Relaxed structures: BiTeBr on BiOI

In the stack, the two sheets are strained by up to about 3% to share a cell.

The stack (Bi36Br12I24O24Te12), relaxed in r2SCAN+rVV10:
108
Lattice="12.7227 0 0 4.6571 14.9824 0 0 0 27.3355" pbc="T T F"
I 10.796 0.624 6.995
I 6.943 1.873 6.996
I 3.091 3.121 6.995
I 11.961 4.37 6.995
I 8.107 5.618 6.995
I 4.255 6.867 6.995
I 13.125 8.116 6.995
I 9.272 9.364 6.995
I 5.419 10.612 6.995
I 14.289 11.861 6.995
I 10.437 13.11 6.995
I 6.584 14.358 6.995
Bi 4.433 0.624 8.855
Bi 0.582 1.872 8.856
Bi 9.453 3.121 8.855
Bi 5.599 4.37 8.855
Bi 1.746 5.618 8.856
Bi 10.616 6.867 8.855
Bi 6.764 8.116 8.855
Bi 2.912 9.365 8.856
Bi 11.78 10.612 8.855
Bi 7.927 11.861 8.855
Bi 4.076 13.109 8.856
Bi 12.945 14.357 8.855
O 6.362 0.001 10.06
O 2.51 1.248 10.057
O 8.87 1.248 10.1
O 5.017 2.497 10.102
O 11.38 2.497 10.054
O 1.166 3.744 10.098
O 7.524 3.745 10.058
O 3.673 4.994 10.058
O 10.034 4.995 10.097
O 6.179 6.244 10.102
O 12.544 6.244 10.055
O 2.328 7.491 10.102
O 8.688 7.492 10.056
O 4.835 8.738 10.058
O 11.2 8.742 10.099
O 7.344 9.989 10.1
O 13.707 9.989 10.058
O 3.491 11.236 10.102
O 9.854 11.239 10.058
O 6.001 12.483 10.057
O 12.364 12.486 10.102
O 8.511 13.733 10.101
O 14.872 13.733 10.058
O 4.658 14.98 10.098
Bi 10.795 0.622 11.303
Bi 6.941 1.871 11.303
Bi 3.092 3.121 11.304
Bi 11.961 4.37 11.301
Bi 8.106 5.619 11.303
Bi 4.257 6.869 11.305
Bi 13.127 8.117 11.303
Bi 9.271 9.365 11.306
Bi 5.421 10.613 11.308
Bi 14.289 11.861 11.305
Bi 10.434 13.108 11.306
Bi 6.584 14.357 11.307
I 0.586 1.858 13.135
I 9.465 3.131 13.134
I 10.606 6.877 13.13
I 4.437 0.62 13.173
I 5.602 4.374 13.172
I 14.455 5.607 13.151
I 6.762 8.125 13.166
I 15.628 9.359 13.173
I 11.77 10.617 13.163
I 7.926 11.862 13.168
I 4.086 13.102 13.159
I 12.956 14.363 13.167
Br 4.854 10.148 16.738
Br 9.093 10.136 16.74
Br 7.067 13.894 16.736
Br 11.303 13.883 16.747
Br 8.868 2.641 16.779
Br 4.636 2.652 16.751
Br 13.118 2.667 16.777
Br 2.638 6.408 16.765
Br 6.87 6.388 16.75
Br 11.116 6.387 16.782
Br 13.34 10.141 16.754
Br 15.545 13.896 16.755
Bi 0.314 0.166 18.585
Bi 4.555 0.169 18.579
Bi 8.796 0.168 18.586
Bi 2.54 3.914 18.589
Bi 6.777 3.916 18.587
Bi 11.021 3.916 18.594
Bi 4.761 7.658 18.582
Bi 8.999 7.662 18.587
Bi 13.245 7.662 18.589
Bi 6.985 11.404 18.577
Bi 11.226 11.407 18.582
Bi 15.467 11.403 18.582
Te 2.441 1.436 20.335
Te 6.68 1.434 20.335
Te 10.922 1.432 20.336
Te 4.666 5.185 20.337
Te 8.904 5.182 20.337
Te 13.149 5.181 20.337
Te 6.892 8.93 20.334
Te 11.132 8.927 20.335
Te 15.377 8.928 20.334
Te 4.877 12.672 20.333
Te 9.116 12.672 20.331
Te 13.356 12.669 20.334
